Relaxed crystal structures

Ba2InOsO6 (Fm-3m), relaxed in r2SCAN:
{"group": "Fm-3m", "cell": {"a": 8.237}, "sites": [["Ba", "8c", 0.25, 0.25, 0.25], ["Os", "4a", 0, 0, 0], ["In", "4b", 0.5, 0.5, 0.5], ["O", "24e", 0.2392, 0, 0]]}

Ba2TiReO6 (R-3m), relaxed in r2SCAN:
{"group": "R-3m", "cell": {"a": 5.779, "c": 28.503}, "sites": [["Ba", "6c", 0, 0, 0.1283], ["Ba", "6c", 0, 0, 0.2865], ["Ti", "3a", 0, 0, 0], ["Ti", "3b", 0, 0, 0.5], ["Re", "6c", 0, 0, 0.4101], ["O", "18h", 0.1545, 0.8455, 0.4564], ["O", "18h", 0.8308, 0.1692, 0.3727]]}

Ba4TiReO8 (Cmmm), relaxed in r2SCAN:
{"group": "Cmmm", "cell": {"a": 5.683, "b": 13.388, "c": 5.684}, "sites": [["Ba", "4i", 0, 0.3547, 0], ["Ba", "4j", 0, 0.1457, 0.5], ["Re", "2a", 0, 0, 0], ["Ti", "2c", 0.5, 0, 0.5], ["O", "4i", 0, 0.1529, 0], ["O", "4j", 0, 0.3513, 0.5], ["O", "8o", 0.2514, 0, 0.2517]]}

Ba2ZrReO6 (P-6m2), relaxed in r2SCAN:
{"group": "P-6m2", "cell": {"a": 5.908, "c": 9.798}, "sites": [["Ba", "2g", 0, 0, 0.2432], ["Ba", "1e", "2/3", "1/3", 0], ["Ba", "1d", "1/3", "2/3", 0.5], ["Re", "2h", "1/3", "2/3", 0.1256], ["Zr", "2i", "2/3", "1/3", 0.355], ["O", "3j", 0.1736, 0.8264, 0], ["O", "3k", 0.8191, 0.1809, 0.5], ["O", "6n", 0.4949, 0.5051, 0.2421]]}
